Relaxed structures: Im-3m Na(110) on P63/mmc NiAs(10-10)

6 cells of Na(110) on 4 of NiAs(10-10), with [1-1-1] along [1-210]; the film is strained by −0.8% and −2.4% in the plane and +1.6% along its normal. The learned potential PET-MAD placed the film on the substrate, for up to three pairs of terminations. DFT then relaxed up to 6 Å on each side of the interface, with the rest of the substrate held and the rest of the film rigid, and the same atoms of each slab alone.

The interface (As32Na24Ni32), relaxed in r2SCAN+rVV10:
88
Lattice="7.1869 0 0 0 9.9983 0 0 0 35.84" pbc="T T F"
As -0.001 1.246 6.971
As 3.593 1.246 6.971
As -0.001 6.245 6.971
As 3.593 6.245 6.971
Ni 1.794 0.036 8.026
Ni 5.387 0.036 8.026
Ni 1.798 2.457 8.023
Ni 5.391 2.457 8.023
Ni 1.794 5.035 8.026
Ni 5.387 5.035 8.026
Ni 1.798 7.456 8.023
Ni 5.391 7.456 8.023
As 3.592 3.748 8.82
As 7.185 3.748 8.82
As 3.592 8.747 8.82
As 7.185 8.747 8.82
As 1.797 1.25 10.015
As 5.39 1.25 10.015
As 1.797 6.249 10.015
As 5.39 6.249 10.015
Ni 0.001 2.506 10.982
Ni 3.595 2.506 10.982
Ni 3.592 4.993 10.982
Ni 7.186 4.993 10.982
Ni 0.001 7.505 10.982
Ni 3.595 7.505 10.982
Ni 3.592 9.992 10.982
Ni 7.186 9.992 10.982
As 1.797 3.749 12.009
As 5.39 3.749 12.009
As 1.797 8.748 12.009
As 5.39 8.748 12.009
As 0 1.25 13.046
As 3.594 1.25 13.046
As 0 6.249 13.046
As 3.594 6.249 13.046
Ni 1.797 0.005 14.068
Ni 5.39 0.004 14.068
Ni 1.798 2.509 14.069
Ni 5.391 2.509 14.069
Ni 1.798 5.007 14.094
Ni 5.391 5.007 14.094
Ni 1.797 7.488 14.065
Ni 5.39 7.488 14.065
As 0 8.707 15.034
As 3.594 8.707 15.034
As 0.001 3.769 15.09
As 3.594 3.769 15.089
As 1.799 1.293 16.194
As 5.393 1.294 16.194
As 1.8 6.258 16.24
As 5.394 6.258 16.24
Ni 3.591 0.008 16.953
Ni 7.184 0.008 16.954
Ni 0.01 2.522 17.113
Ni 3.603 2.522 17.112
Ni 0.009 5.002 17.136
Ni 3.603 5.002 17.136
Ni 3.592 7.539 17.109
Ni 7.186 7.539 17.109
As 1.785 8.881 18.111
As 5.377 8.88 18.111
As 1.814 3.693 18.195
As 5.407 3.691 18.195
Na 1.821 6.419 19.438
Na 5.418 6.417 19.435
Na 3.509 0.674 19.688
Na 7.103 0.665 19.693
Na 0.056 3.736 20.483
Na 3.65 3.746 20.484
Na 3.899 8.452 22.643
Na 0.306 8.456 22.665
Na 1.643 1.768 23.07
Na 5.234 1.767 23.07
Na 2.311 5.282 23.185
Na 5.905 5.282 23.181
Na 2.624 0.22 25.948
Na 6.218 0.22 25.948
Na 0.229 3.553 25.948
Na 3.822 3.553 25.948
Na 1.426 6.886 25.948
Na 5.02 6.886 25.948
Na 1.43 1.889 28.891
Na 5.023 1.889 28.891
Na 2.627 5.222 28.891
Na 6.221 5.222 28.891
Na 0.232 8.555 28.891
Na 3.825 8.555 28.891

The strained slab of Im-3m Na(110) alone (Na24), relaxed in r2SCAN+rVV10:
24
Lattice="7.1869 0 0 0 9.9983 0 0 0 22.4" pbc="T T F"
Na 2.635 0.246 6.786
Na 6.221 0.248 6.776
Na 0.259 3.573 6.773
Na 3.853 3.572 6.769
Na 1.46 6.903 6.779
Na 5.051 6.905 6.78
Na 1.438 1.913 9.717
Na 5.023 1.9 9.712
Na 2.646 5.232 9.712
Na 6.238 5.228 9.715
Na 0.253 8.58 9.711
Na 3.846 8.563 9.716
Na 2.641 0.234 12.688
Na 6.234 0.234 12.688
Na 0.245 3.566 12.688
Na 3.839 3.566 12.688
Na 1.443 6.899 12.688
Na 5.037 6.899 12.688
Na 1.446 1.903 15.631
Na 5.04 1.903 15.631
Na 2.644 5.236 15.631
Na 6.237 5.236 15.631
Na 0.248 8.568 15.631
Na 3.842 8.568 15.631
